Relaxed structures from a DFT study of N on Si's site in free-standing monolayer MoSi2N4

They can include metastable forms and reference structures, such as a clean host or a free molecule. Learned potentials proposed many of the starting structures, and made any amorphous part.

A slab (Mo36N145Si71, charge -2, net moment 1 μB), relaxed in r2SCAN+rVV10:
252
Lattice="17.3378 0 0 -8.6689 15.015 0 0 0 23" pbc="T T F"
N 1.45 0.833 7.507
N 4.332 0.835 7.524
N 7.222 0.835 7.518
N 10.114 0.835 7.515
N 13.004 0.835 7.514
N 15.89 0.833 7.504
N 0.001 3.342 7.507
N 2.887 3.335 7.528
N 5.775 3.336 7.52
N 8.667 3.336 7.513
N 11.559 3.337 7.513
N 14.45 3.338 7.518
N -1.443 5.84 7.517
N 1.444 5.838 7.524
N 4.331 5.837 7.52
N 7.221 5.838 7.511
N 10.112 5.839 7.508
N 13.004 5.839 7.512
N -2.888 8.342 7.512
N 0.001 8.341 7.519
N 2.889 8.34 7.518
N 5.777 8.341 7.513
N 8.667 8.342 7.508
N 11.559 8.342 7.508
N -4.333 10.846 7.512
N -1.444 10.845 7.516
N 1.445 10.844 7.517
N 4.335 10.845 7.515
N 7.224 10.845 7.513
N 10.114 10.846 7.512
N -5.778 13.348 7.517
N -2.89 13.348 7.519
N 0 13.348 7.517
N 2.89 13.347 7.515
N 5.78 13.347 7.514
N 8.67 13.349 7.518
Si 0.003 1.67 8.008
Si 2.886 1.668 8.047
Si 5.774 1.668 8.034
Si 8.667 1.668 8.024
Si 11.561 1.669 8.023
Si 14.453 1.669 8.03
Si -1.44 4.171 8.036
Si 1.442 4.168 8.047
Si 4.328 4.168 8.038
Si 7.219 4.169 8.024
Si 10.113 4.17 8.02
Si 13.007 4.17 8.025
Si -2.886 6.673 8.025
Si 0.001 6.671 8.036
Si 2.886 6.67 8.034
Si 5.775 6.671 8.024
Si 8.666 6.672 8.017
Si 11.559 6.673 8.017
Si -4.333 9.177 8.019
Si -1.444 9.175 8.026
Si 1.444 9.174 8.029
Si 4.333 9.175 8.024
Si 7.223 9.176 8.02
Si 10.113 9.177 8.017
Si -5.779 11.682 8.025
Si -2.89 11.68 8.026
Si 0 11.679 8.026
Si 2.89 11.679 8.024
Si 5.78 11.681 8.023
Si 8.67 11.682 8.025
Si -7.222 14.186 8.036
Si -4.337 14.183 8.036
Si -1.447 14.182 8.029
Si 1.445 14.182 8.024
Si 4.337 14.183 8.022
Si 7.227 14.185 8.031
N 0.005 1.672 9.724
N 10.112 4.169 9.748
N 8.665 6.672 9.745
N 11.556 6.672 9.744
N -4.333 9.177 9.746
N 7.221 9.176 9.748
N 10.111 9.175 9.745
N 2.883 1.665 9.77
N 5.775 1.667 9.76
N 8.669 1.667 9.752
N 11.562 1.67 9.752
N 14.452 1.668 9.755
N -1.438 4.173 9.759
N 1.439 4.167 9.77
N 4.328 4.168 9.763
N 7.22 4.169 9.751
N 13.003 4.169 9.752
N -2.887 6.674 9.751
N 0.001 6.673 9.763
N 2.886 6.671 9.76
N 5.775 6.671 9.752
N -1.443 9.177 9.754
N 1.445 9.177 9.757
N 4.333 9.177 9.752
N -5.778 11.681 9.751
N -2.888 11.68 9.754
N 0.002 11.68 9.755
N 2.89 11.68 9.754
N 5.782 11.681 9.753
N 8.666 11.68 9.753
N -7.219 14.186 9.759
N -4.335 14.183 9.763
N -1.444 14.181 9.757
N 1.446 14.181 9.754
N 4.336 14.182 9.752
N 7.226 14.185 9.756
Mo 0.008 0.033 10.999
Mo 2.885 0.003 11.019
Mo 5.777 0 11.006
Mo 8.669 0 11
Mo 11.56 0.002 10.998
Mo 14.451 0.002 10.996
Mo -1.413 2.493 10.999
Mo 1.419 2.488 11.021
Mo 4.325 2.5 11.014
Mo 7.221 2.502 10.998
Mo 10.114 2.502 10.996
Mo 13.006 2.506 11.001
Mo -2.887 5.003 11
Mo 0 5.001 11.019
Mo 2.882 4.999 11.014
Mo 5.773 5.002 11
Mo 8.666 5.004 10.993
Mo 11.557 5.005 10.992
Mo -4.336 7.508 10.988
Mo -1.444 7.507 11.002
Mo 1.444 7.506 11.006
Mo 4.332 7.506 10.998
Mo 7.221 7.506 10.993
Mo 10.111 7.506 10.988
Mo -5.78 10.01 10.989
Mo -2.889 10.011 10.996
Mo 0.001 10.011 11.001
Mo 2.89 10.011 11
Mo 5.779 10.011 10.996
Mo 8.668 10.01 10.992
Mo -7.225 12.516 11
Mo -4.335 12.514 11.002
Mo -1.444 12.513 11.001
Mo 1.446 12.514 11
Mo 4.336 12.514 10.998
Mo 7.228 12.515 11.001
N -0.014 1.661 12.185
N 5.787 1.67 12.246
N 8.672 1.67 12.241
N 11.557 1.67 12.243
N 7.224 4.171 12.24
N 10.111 4.172 12.237
N 12.999 4.176 12.241
N -2.901 6.68 12.235
N 2.894 6.679 12.246
N 5.779 6.674 12.24
N 8.667 6.673 12.235
N 11.554 6.675 12.232
N -4.338 9.174 12.233
N -1.446 9.179 12.244
N 1.446 9.18 12.247
N 4.336 9.178 12.242
N 7.224 9.174 12.237
N 10.112 9.172 12.232
N -5.779 11.666 12.235
N -2.888 11.677 12.244
N 0.003 11.68 12.245
N 2.892 11.681 12.244
N 5.779 11.677 12.244
N 8.671 11.673 12.241
N -1.441 14.181 12.247
N 1.448 14.183 12.244
N 4.337 14.183 12.24
N 2.879 1.664 12.273
N 14.476 1.658 12.252
N -1.449 4.17 12.259
N 1.435 4.164 12.273
N 4.333 4.17 12.25
N -0.002 6.679 12.253
N -7.227 14.179 12.259
N -4.331 14.177 12.254
N 7.229 14.212 12.252
Si 14.387 1.754 13.94
Si 7.268 14.087 13.941
Si 2.808 1.633 14.05
Si 5.769 1.666 13.982
Si 8.665 1.67 13.974
Si 11.548 1.677 13.973
Si 1.374 4.118 14.05
Si -1.377 4.166 14.025
Si 4.302 4.152 13.989
Si 7.212 4.168 13.973
Si 10.108 4.174 13.968
Si 13.003 4.192 13.974
Si -2.889 6.686 13.969
Si 0.003 6.657 14
Si 2.882 6.666 13.982
Si 5.77 6.665 13.973
Si 8.663 6.671 13.966
Si 11.554 6.677 13.964
Si -4.332 9.177 13.966
Si -1.441 9.175 13.978
Si 1.445 9.172 13.981
Si 4.333 9.172 13.974
Si 7.223 9.17 13.969
Si 10.115 9.171 13.964
Si -5.768 11.673 13.969
Si -2.889 11.682 13.978
Si 0.002 11.68 13.978
Si 2.892 11.679 13.976
Si 5.781 11.666 13.973
Si 8.687 11.668 13.974
Si -7.194 14.243 14.025
Si -4.347 14.192 14
Si -1.448 14.184 13.981
Si 1.447 14.183 13.976
Si 4.342 14.186 13.967
N 4.364 0.837 14.483
N 7.234 0.836 14.48
N 10.113 0.837 14.481
N 13 0.843 14.475
N 2.885 3.334 14.495
N 5.779 3.34 14.477
N 8.667 3.339 14.475
N 11.553 3.345 14.475
N 14.431 3.366 14.491
N 4.336 5.838 14.478
N 7.223 5.839 14.474
N 10.109 5.842 14.47
N -1.474 5.883 14.475
N 1.461 5.864 14.483
N 12.992 5.856 14.472
N 2.896 8.35 14.48
N 5.78 8.339 14.475
N 8.668 8.337 14.47
N 11.557 8.341 14.468
N -2.896 8.355 14.473
N 0.001 8.35 14.483
N -4.326 10.833 14.473
N -1.441 10.847 14.48
N 1.449 10.849 14.481
N 4.336 10.843 14.481
N 7.228 10.836 14.475
N 10.122 10.827 14.472
N -5.756 13.3 14.475
N -2.882 13.344 14.483
N 0.006 13.349 14.481
N 5.785 13.341 14.475
N 8.686 13.318 14.492
N 2.898 13.352 14.479
N 1.567 0.734 14.646
N 15.8 0.782 14.641
N -0.026 3.492 14.645
N 16.548 1.218 15.496

A slab (Mo36N145Si71, charge -2, net moment 1 μB), relaxed in HSE06:
252
Lattice="17.2989 0 0 -8.6494 14.9813 0 0 0 23" pbc="T T F"
N 2.887 3.33 7.846
N 5.767 3.329 7.846
N 8.649 3.33 7.843
N 11.532 3.33 7.846
N -1.441 5.832 7.839
N 1.444 5.838 7.828
N 4.327 5.831 7.843
N 7.208 5.831 7.842
N 10.09 5.83 7.841
N 12.973 5.83 7.842
N -2.885 8.334 7.845
N 0.001 8.337 7.843
N 2.888 8.337 7.844
N 11.53 8.332 7.849
N 1.438 0.839 7.892
N 4.324 0.834 7.86
N 7.207 0.834 7.854
N 10.094 0.835 7.854
N 12.98 0.837 7.871
N 15.862 0.839 7.892
N 0.001 3.33 7.859
N 14.415 3.329 7.855
N 5.77 8.333 7.851
N 8.65 8.332 7.85
N -4.331 10.833 7.865
N -1.444 10.832 7.857
N 1.446 10.834 7.857
N 4.334 10.835 7.865
N 7.213 10.834 7.874
N 10.088 10.833 7.872
N -5.776 13.33 7.892
N -2.889 13.325 7.868
N 0.001 13.325 7.86
N 2.892 13.327 7.869
N 5.779 13.332 7.894
N 8.651 13.332 7.901
Si 1.445 4.171 8.345
Si 0.002 6.668 8.346
Si 2.886 6.669 8.349
Si 0 1.673 8.41
Si 2.885 1.669 8.38
Si 5.765 1.666 8.369
Si 8.65 1.666 8.361
Si 11.535 1.667 8.37
Si 14.419 1.67 8.393
Si -1.442 4.166 8.358
Si 4.327 4.164 8.359
Si 7.208 4.164 8.354
Si 10.09 4.164 8.353
Si 12.973 4.163 8.358
Si -2.884 6.665 8.351
Si 5.768 6.665 8.356
Si 8.649 6.664 8.355
Si 11.531 6.664 8.354
Si -4.327 9.165 8.363
Si -1.442 9.165 8.36
Si 1.444 9.167 8.359
Si 4.329 9.167 8.364
Si 7.211 9.166 8.369
Si 10.089 9.165 8.367
Si -5.772 11.664 8.391
Si -2.887 11.662 8.376
Si 0.001 11.661 8.37
Si 2.889 11.663 8.376
Si 5.774 11.666 8.392
Si 8.651 11.667 8.4
Si -7.212 14.163 8.424
Si -4.329 14.158 8.393
Si -1.443 14.154 8.373
Si 1.445 14.155 8.374
Si 4.332 14.159 8.395
Si 7.215 14.164 8.425
N -0.003 1.677 10.138
N 2.895 1.66 10.103
N 5.763 1.662 10.095
N 8.649 1.662 10.087
N 11.534 1.662 10.096
N 14.418 1.665 10.119
N -1.448 4.168 10.082
N 1.454 4.191 10.065
N 4.332 4.16 10.085
N 7.207 4.164 10.081
N 10.088 4.162 10.08
N 12.967 4.159 10.083
N -2.887 6.668 10.077
N 0.001 6.672 10.073
N 2.889 6.676 10.075
N 5.769 6.664 10.083
N 8.648 6.664 10.082
N 11.529 6.663 10.081
N -4.326 9.162 10.09
N -1.442 9.163 10.088
N 1.444 9.165 10.087
N 4.329 9.167 10.091
N 7.211 9.166 10.096
N 10.088 9.164 10.094
N -5.775 11.666 10.116
N -2.886 11.658 10.102
N 0.001 11.657 10.097
N 2.889 11.661 10.103
N 5.776 11.668 10.117
N 8.652 11.674 10.126
N -1.444 14.149 10.1
N 1.445 14.15 10.101
N -4.333 14.154 10.119
N 4.336 14.156 10.121
N -7.222 14.173 10.155
N 7.23 14.175 10.155
Mo 5.764 0.002 11.338
Mo 8.649 0 11.328
Mo 11.535 0.002 11.339
Mo 1.465 2.532 11.295
Mo 4.323 2.495 11.338
Mo 7.208 2.499 11.316
Mo 10.088 2.499 11.317
Mo 12.972 2.497 11.334
Mo 0.003 5.01 11.299
Mo 2.896 5.012 11.302
Mo 5.768 4.996 11.315
Mo 8.648 4.997 11.311
Mo 11.527 4.995 11.311
Mo 14.404 5.003 11.304
Mo -4.327 7.493 11.314
Mo -1.442 7.495 11.313
Mo 1.444 7.498 11.313
Mo 4.329 7.499 11.315
Mo 7.209 7.495 11.317
Mo 10.089 7.493 11.316
Mo -5.768 9.989 11.327
Mo -2.884 9.989 11.325
Mo 0 9.99 11.323
Mo 2.885 9.993 11.326
Mo 5.77 9.994 11.331
Mo 8.651 9.996 11.336
Mo -4.327 12.488 11.344
Mo -1.443 12.486 11.332
Mo 1.443 12.487 11.333
Mo 4.33 12.491 11.346
Mo 0.011 0.033 11.422
Mo 2.876 0.01 11.371
Mo 14.426 0.011 11.371
Mo -1.451 2.524 11.353
Mo -7.209 12.503 11.373
Mo 7.214 12.503 11.368
N 8.648 1.67 12.548
N -1.47 4.199 12.522
N 1.472 4.203 12.507
N 7.21 4.166 12.543
N 10.085 4.166 12.542
N 12.962 4.171 12.545
N -2.886 6.659 12.543
N 0 6.659 12.54
N 2.889 6.666 12.542
N 5.768 6.66 12.545
N 8.649 6.658 12.545
N 11.529 6.657 12.543
N 2.868 1.678 12.584
N 5.78 1.674 12.551
N 11.518 1.673 12.554
N 14.406 1.679 12.588
N 0.033 1.854 12.639
N 4.328 4.17 12.551
N -4.324 9.146 12.551
N 10.092 9.148 12.555
N -1.441 9.152 12.552
N 1.442 9.154 12.552
N 4.326 9.154 12.554
N 7.209 9.151 12.557
N -5.761 11.633 12.566
N -2.881 11.647 12.565
N 0 11.649 12.56
N 2.882 11.65 12.565
N 5.766 11.644 12.572
N 8.65 11.648 12.585
N -4.321 14.147 12.581
N -1.439 14.149 12.563
N 1.439 14.149 12.563
N -7.2 14.167 12.642
N 4.322 14.151 12.583
N 7.211 14.161 12.62
N 0.508 2.247 13.861
Si -1.499 4.121 14.243
Si 1.475 4.118 14.248
Si 5.761 1.656 14.289
Si 8.642 1.659 14.283
Si 11.516 1.656 14.291
Si 4.319 4.139 14.293
Si 12.96 4.143 14.281
Si 7.203 4.157 14.277
Si 10.082 4.157 14.275
Si -2.879 6.633 14.28
Si 0.004 6.622 14.274
Si 2.883 6.641 14.279
Si 11.532 6.648 14.276
Si 5.763 6.65 14.278
Si 8.647 6.653 14.277
Si -4.316 9.13 14.285
Si -1.438 9.137 14.286
Si 1.439 9.139 14.286
Si 4.321 9.144 14.288
Si 10.09 9.146 14.29
Si 7.207 9.151 14.291
Si -5.753 11.617 14.304
Si -2.884 11.644 14.302
Si -0.001 11.642 14.295
Si 2.884 11.645 14.301
Si 5.765 11.645 14.312
Si 8.649 11.663 14.326
Si -1.449 14.143 14.3
Si 1.441 14.142 14.299
Si 4.34 14.149 14.332
Si -4.348 14.155 14.335
Si 2.771 1.607 14.39
Si 14.448 1.602 14.376
Si 7.211 14.216 14.413
Si -7.185 14.169 14.454
N -0.022 3.318 14.599
N 4.365 0.84 14.781
N 7.215 0.829 14.789
N 10.07 0.828 14.79
N 12.91 0.83 14.803
N 2.9 3.332 14.812
N 5.777 3.329 14.782
N 8.644 3.328 14.78
N 11.51 3.329 14.782
N 14.378 3.324 14.787
N -1.442 5.791 14.776
N 1.449 5.803 14.767
N 4.329 5.82 14.78
N 7.208 5.822 14.78
N 10.087 5.822 14.78
N 12.968 5.817 14.779
N -2.875 8.296 14.786
N 0.001 8.296 14.782
N 2.881 8.307 14.786
N 5.765 8.311 14.787
N 8.648 8.31 14.789
N 11.534 8.307 14.785
N -4.305 10.776 14.796
N -1.437 10.801 14.794
N 1.438 10.803 14.795
N 4.315 10.796 14.798
N 7.205 10.798 14.804
N 10.093 10.792 14.8
N -5.721 13.224 14.815
N -2.876 13.303 14.803
N -0.002 13.305 14.797
N 2.873 13.304 14.804
N 5.745 13.269 14.819
N 8.645 13.287 14.844
N 15.695 0.755 14.976
N 1.719 0.619 15.172

A slab (Mo36N145Si71, charge -2, net moment 1 μB), relaxed in HSE06:
252
Lattice="17.2989 0 0 -8.6494 14.9813 0 0 0 23" pbc="T T F"
N 1.448 0.831 7.481
N 4.324 0.833 7.5
N 7.207 0.833 7.495
N 10.092 0.833 7.492
N 12.976 0.834 7.491
N 15.856 0.831 7.479
N 0.002 3.336 7.481
N 2.881 3.328 7.504
N 5.763 3.329 7.496
N 8.648 3.329 7.489
N 11.534 3.33 7.489
N 14.419 3.331 7.494
N -1.439 5.828 7.493
N 1.442 5.825 7.501
N 4.322 5.824 7.496
N 7.206 5.825 7.487
N 10.091 5.826 7.484
N 12.976 5.826 7.489
N -2.881 8.324 7.488
N 0.002 8.322 7.496
N 2.883 8.322 7.495
N 5.765 8.322 7.489
N 8.649 8.323 7.484
N 11.534 8.324 7.484
N -4.323 10.822 7.488
N -1.44 10.821 7.492
N 1.443 10.82 7.494
N 4.326 10.821 7.492
N 7.209 10.821 7.489
N 10.092 10.822 7.489
N -5.764 13.318 7.493
N -2.883 13.319 7.496
N 0.001 13.318 7.494
N 2.884 13.318 7.491
N 5.768 13.318 7.491
N 8.652 13.319 7.494
Si 0.004 1.667 7.983
Si 2.88 1.664 8.024
Si 5.762 1.664 8.012
Si 8.648 1.665 8.002
Si 11.536 1.665 8.001
Si 14.422 1.666 8.008
Si -1.436 4.162 8.013
Si 1.44 4.159 8.024
Si 4.319 4.159 8.016
Si 7.204 4.16 8.002
Si 10.091 4.161 7.997
Si 12.979 4.161 8.003
Si -2.879 6.658 8.003
Si 0.002 6.656 8.014
Si 2.881 6.655 8.012
Si 5.763 6.656 8.002
Si 8.648 6.658 7.994
Si 11.534 6.658 7.994
Si -4.322 9.157 7.996
Si -1.44 9.155 8.004
Si 1.442 9.154 8.007
Si 4.324 9.154 8.002
Si 7.207 9.156 7.997
Si 10.091 9.157 7.994
Si -5.765 11.656 8.003
Si -2.883 11.654 8.004
Si 0.001 11.653 8.004
Si 2.885 11.653 8.002
Si 5.769 11.655 8.001
Si 8.651 11.657 8.003
Si -7.205 14.154 8.013
Si -4.326 14.152 8.014
Si -1.443 14.151 8.007
Si 1.443 14.15 8.002
Si 4.328 14.151 8
Si 7.212 14.154 8.008
N 0.007 1.669 9.699
N 2.878 1.661 9.747
N 5.763 1.663 9.738
N 8.65 1.664 9.73
N 11.537 1.667 9.73
N 14.421 1.665 9.733
N -1.433 4.164 9.736
N 1.436 4.159 9.747
N 4.319 4.158 9.741
N 7.205 4.16 9.729
N 10.09 4.16 9.725
N 12.975 4.159 9.73
N -2.88 6.659 9.728
N 0.002 6.657 9.741
N 2.88 6.656 9.738
N 5.763 6.657 9.729
N 8.646 6.657 9.722
N 11.531 6.657 9.721
N -4.322 9.157 9.723
N -1.438 9.156 9.732
N 1.443 9.156 9.734
N 4.324 9.157 9.73
N 7.206 9.156 9.725
N 10.089 9.155 9.721
N -5.764 11.655 9.728
N -2.881 11.654 9.732
N 0.002 11.654 9.732
N 2.885 11.654 9.731
N 5.77 11.655 9.731
N 8.648 11.654 9.73
N -1.441 14.15 9.734
N 1.444 14.15 9.731
N -7.201 14.155 9.736
N -4.325 14.151 9.74
N 4.328 14.151 9.729
N 7.211 14.154 9.733
Mo 0.009 0.035 10.961
Mo 2.88 0.003 10.984
Mo 5.765 0.001 10.971
Mo 8.651 0.001 10.964
Mo 11.535 0.002 10.962
Mo 14.421 0.003 10.96
Mo -1.407 2.488 10.961
Mo 1.417 2.483 10.983
Mo 4.316 2.495 10.979
Mo 7.206 2.496 10.962
Mo 10.092 2.497 10.96
Mo 12.979 2.501 10.966
Mo -2.88 4.992 10.965
Mo 0.001 4.989 10.984
Mo 2.876 4.987 10.979
Mo 5.761 4.991 10.964
Mo 8.647 4.993 10.956
Mo 11.532 4.994 10.956
Mo -4.325 7.491 10.952
Mo -1.44 7.49 10.966
Mo 1.441 7.489 10.971
Mo 4.323 7.49 10.962
Mo 7.206 7.489 10.956
Mo 10.089 7.49 10.952
Mo -5.766 9.987 10.952
Mo -2.882 9.988 10.96
Mo 0.002 9.988 10.965
Mo 2.884 9.988 10.964
Mo 5.767 9.989 10.96
Mo 8.649 9.987 10.956
Mo -7.208 12.488 10.965
Mo -4.324 12.486 10.966
Mo -1.44 12.486 10.965
Mo 1.444 12.486 10.964
Mo 4.328 12.486 10.962
Mo 7.213 12.487 10.967
N -0.012 1.658 12.131
N 2.872 1.66 12.225
N 5.775 1.667 12.197
N 8.653 1.666 12.192
N 11.532 1.666 12.194
N 14.449 1.653 12.205
N -1.444 4.159 12.21
N 1.432 4.155 12.225
N 4.324 4.161 12.201
N 7.209 4.162 12.191
N 10.089 4.163 12.188
N 12.971 4.168 12.192
N -2.894 6.665 12.186
N -0.001 6.663 12.205
N 2.889 6.665 12.197
N 5.767 6.659 12.191
N 8.648 6.658 12.185
N 11.528 6.66 12.182
N -4.328 9.154 12.184
N -1.442 9.158 12.195
N 1.444 9.16 12.198
N 4.328 9.158 12.192
N 7.208 9.153 12.188
N 10.09 9.151 12.182
N -5.766 11.64 12.186
N 8.653 11.646 12.192
N -2.881 11.651 12.195
N 0.003 11.654 12.196
N 2.887 11.655 12.195
N 5.767 11.651 12.195
N -7.211 14.148 12.21
N -4.321 14.146 12.205
N -1.437 14.149 12.198
N 1.445 14.151 12.195
N 4.329 14.152 12.19
N 7.215 14.184 12.205
Si 5.757 1.663 13.934
Si 8.645 1.666 13.924
Si 11.519 1.674 13.923
Si 14.341 1.759 13.887
Si 4.291 4.142 13.941
Si 7.195 4.159 13.924
Si 10.085 4.165 13.919
Si 12.972 4.186 13.925
Si 5.757 6.649 13.924
Si -2.882 6.672 13.919
Si 2.877 6.651 13.934
Si 8.644 6.655 13.916
Si 11.528 6.663 13.914
Si 7.208 9.148 13.919
Si 10.093 9.149 13.914
Si -4.322 9.157 13.916
Si -1.437 9.154 13.929
Si 1.442 9.151 13.932
Si 4.324 9.151 13.924
Si -5.754 11.646 13.919
Si 5.768 11.636 13.924
Si 8.67 11.638 13.925
Si -2.882 11.656 13.929
Si 0.002 11.653 13.929
Si 2.885 11.652 13.926
Si 7.253 14.039 13.888
Si -1.445 14.152 13.932
Si 1.443 14.151 13.926
Si 4.331 14.153 13.915
Si 2.801 1.626 14.005
Si 1.368 4.109 14.006
Si -1.368 4.16 13.978
Si 0.004 6.64 13.952
Si -7.172 14.214 13.978
Si -4.338 14.162 13.952
N 4.357 0.835 14.437
N 7.219 0.834 14.432
N 10.09 0.834 14.434
N 12.968 0.841 14.427
N 2.878 3.326 14.448
N 5.766 3.332 14.43
N 8.648 3.332 14.427
N 11.527 3.338 14.427
N 14.397 3.361 14.444
N 4.327 5.825 14.43
N 7.208 5.826 14.426
N 10.087 5.829 14.422
N 12.962 5.844 14.424
N -1.472 5.872 14.428
N 1.46 5.853 14.437
N -2.889 8.337 14.425
N 0.002 8.331 14.435
N 2.89 8.331 14.432
N 5.768 8.32 14.427
N 8.65 8.318 14.422
N 11.532 8.322 14.42
N -4.315 10.808 14.425
N -1.437 10.823 14.432
N 1.446 10.824 14.433
N 4.326 10.818 14.434
N 7.213 10.811 14.427
N 10.101 10.801 14.424
N -5.741 13.267 14.428
N -2.875 13.314 14.435
N 0.006 13.319 14.433
N 2.892 13.322 14.43
N 5.772 13.308 14.427
N 8.669 13.285 14.444
N 1.57 0.728 14.607
N 15.746 0.769 14.624
N -0.026 3.492 14.607
N 16.428 1.167 15.521
